Relaxed structures: Cu2GeS2Se

In Cu2GeS2Se, every Ge atom was replaced by Si, Sn or Pb. Each began in the structure of Cu2GeS2Se, and the atoms and the lattice relaxed within its symmetry.

Cu2GeS2Se (Imm2), relaxed in HSE06:
{"group": "Imm2", "cell": {"a": 3.829, "b": 11.321, "c": 5.454}, "sites": [["Cu", "4d", 0, 0.3233, 0], ["Ge", "2a", 0, 0, 0.058], ["S", "4d", 0, 0.1659, 0.2689], ["Se", "2b", 0, 0.5, 0.277]]}

Cu2SiS2Se (Imm2), relaxed in r2SCAN:
{"group": "Imm2", "cell": {"a": 3.745, "b": 11.055, "c": 5.37}, "sites": [["Cu", "4d", 0, 0.3253, 0], ["S", "4d", 0, 0.1632, 0.2633], ["Se", "2b", 0, 0.5, 0.2858], ["Si", "2a", 0, 0, 0.0604]]}

Cu2SnS2Se (Imm2), relaxed in PBEsol:
{"group": "Imm2", "cell": {"a": 3.911, "b": 11.591, "c": 5.43}, "sites": [["Cu", "4d", 0, 0.3198, 0.9996], ["S", "4d", 0, 0.1794, 0.7099], ["Se", "2b", 0, 0.5, 0.7645], ["Sn", "2a", 0, 0, 0.9437]]}

Cu2SnS2Se (Imm2), relaxed in HSE06:
{"group": "Imm2", "cell": {"a": 3.965, "b": 11.719, "c": 5.531}, "sites": [["Cu", "4d", 0, 0.3189, 0.9984], ["S", "4d", 0, 0.1737, 0.2833], ["Se", "2b", 0, 0.5, 0.2531], ["Sn", "2a", 0, 0, 0.0562]]}

Cu2PbS2Se (Imm2), relaxed in PBEsol:
{"group": "Imm2", "cell": {"a": 3.892, "b": 12.088, "c": 5.48}, "sites": [["Cu", "4d", 0, 0.3183, 0.009], ["Pb", "2a", 0, 0, 0.0546], ["S", "4d", 0, 0.1902, 0.3014], ["Se", "2b", 0, 0.5, 0.1973]]}

Cu2PbS2Se (Imm2), relaxed in HSE06:
{"group": "Imm2", "cell": {"a": 4.022, "b": 11.952, "c": 5.533}, "sites": [["Cu", "4d", 0, 0.3182, 0.0021], ["Pb", "2a", 0, 0, 0.0546], ["S", "4d", 0, 0.1793, 0.2909], ["Se", "2b", 0, 0.5, 0.232]]}

Cu2SiS2Se (Imm2), held on the lattice of Cu2GeS2Se, relaxed in r2SCAN:
{"group": "Imm2", "cell": {"a": 3.831, "b": 11.263, "c": 5.378}, "sites": [["Cu", "4d", 0, 0.3242, 0.9977], ["S", "4d", 0, 0.162, 0.2638], ["Se", "2b", 0, 0.5, 0.2881], ["Si", "2a", 0, 0, 0.0615]]}

Cu2SiS2Se (Imm2), held on the lattice of Cu2GeS2Se, relaxed in PBEsol:
{"group": "Imm2", "cell": {"a": 3.817, "b": 11.19, "c": 5.321}, "sites": [["Cu", "4d", 0, 0.3247, 0.0025], ["S", "4d", 0, 0.1642, 0.7335], ["Se", "2b", 0, 0.5, 0.7166], ["Si", "2a", 0, 0, 0.9386]]}

Cu2SiS2Se (Imm2), held on the lattice of Cu2GeS2Se, relaxed in HSE06:
{"group": "Imm2", "cell": {"a": 3.829, "b": 11.321, "c": 5.454}, "sites": [["Cu", "4d", 0, 0.3246, 0.998], ["S", "4d", 0, 0.16, 0.2602], ["Se", "2b", 0, 0.5, 0.2946], ["Si", "2a", 0, 0, 0.0618]]}
